Relaxed crystal structures

AgInSnSe4 (I-4), relaxed in r2SCAN+rVV10:
{"group": "I-4", "cell": {"a": 5.955, "c": 11.205}, "sites": [["Ag", "2a", 0, 0, 0], ["In", "2b", 0, 0, 0.5], ["Sn", "2c", 0, 0.5, 0.25], ["Se", "8g", 0.2674, 0.2384, 0.1386]]}

AgInSnSe4 (Imma), relaxed in r2SCAN+rVV10:
{"group": "Imma", "cell": {"a": 8.006, "b": 7.979, "c": 11.282}, "sites": [["Ag", "4e", 0, 0.25, 0.3831], ["In", "4a", 0, 0, 0], ["Sn", "4d", 0.25, 0.25, 0.75], ["Se", "8h", 0, 0.9849, 0.246], ["Se", "8i", 0.2332, 0.25, 0.9885]]}

ZnIn2S4 (R3m), relaxed in r2SCAN:
{"group": "R3m", "cell": {"a": 3.89, "c": 37.177}, "sites": [["Zn", "3a", 0, 0, 0.3952], ["In", "3a", 0, 0, 0.1659], ["In", "3a", 0, 0, 0.9398], ["S", "3a", 0, 0, 0.0488], ["S", "3a", 0, 0, 0.3016], ["S", "3a", 0, 0, 0.4659], ["S", "3a", 0, 0, 0.8741]]}

MgIn2TeSe3 (R3m), relaxed in r2SCAN:
{"group": "R3m", "cell": {"a": 4.162, "c": 41.187}, "sites": [["Mg", "3a", 0, 0, 0], ["In", "3a", 0, 0, 0.4374], ["In", "3a", 0, 0, 0.574], ["Te", "3a", 0, 0, 0.3719], ["Se", "3a", 0, 0, 0.6352], ["Se", "3a", 0, 0, 0.1327], ["Se", "3a", 0, 0, 0.8791]]}

MgInGaTe4 (R3m), relaxed in r2SCAN:
{"group": "R3m", "cell": {"a": 4.329, "c": 43.195}, "sites": [["Mg", "3a", 0, 0, 0], ["In", "3a", 0, 0, 0.4307], ["Ga", "3a", 0, 0, 0.5732], ["Te", "3a", 0, 0, 0.368], ["Te", "3a", 0, 0, 0.6319], ["Te", "3a", 0, 0, 0.7955], ["Te", "3a", 0, 0, 0.2133]]}

In3SbSeS2 (P3m1), relaxed in r2SCAN+rVV10:
{"group": "P3m1", "cell": {"a": 3.957, "c": 29.571}, "sites": [["S", "1a", 0, 0, 0], ["In", "1b", "1/3", "2/3", 0.038], ["In", "1b", "1/3", "2/3", 0.1325], ["S", "1a", 0, 0, 0.1703], ["Se", "1b", "1/3", "2/3", 0.2734], ["In", "1c", "2/3", "1/3", 0.3174], ["In", "1c", "2/3", "1/3", 0.4115], ["Se", "1b", "1/3", "2/3", 0.4554], ["S", "1a", 0, 0, 0.5586], ["In", "1b", "1/3", "2/3", 0.5963], ["In", "1b", "1/3", "2/3", 0.6909], ["S", "1a", 0, 0, 0.7289], ["Sb", "1c", "2/3", "1/3", 0.836], ["Sb", "1b", "1/3", "2/3", 0.8921]]}

In3SbSeS2 (Pmm2), relaxed in r2SCAN+rVV10:
{"group": "Pmm2", "cell": {"a": 4.199, "b": 8.612, "c": 5.889}, "sites": [["In", "1b", 0, 0.5, 0], ["In", "2h", 0.5, 0.227, 0.5534], ["Sb", "1d", 0.5, 0.5, 0.2984], ["Se", "1c", 0.5, 0, 0.2855], ["S", "2g", 0, 0.2417, 0.8039]]}
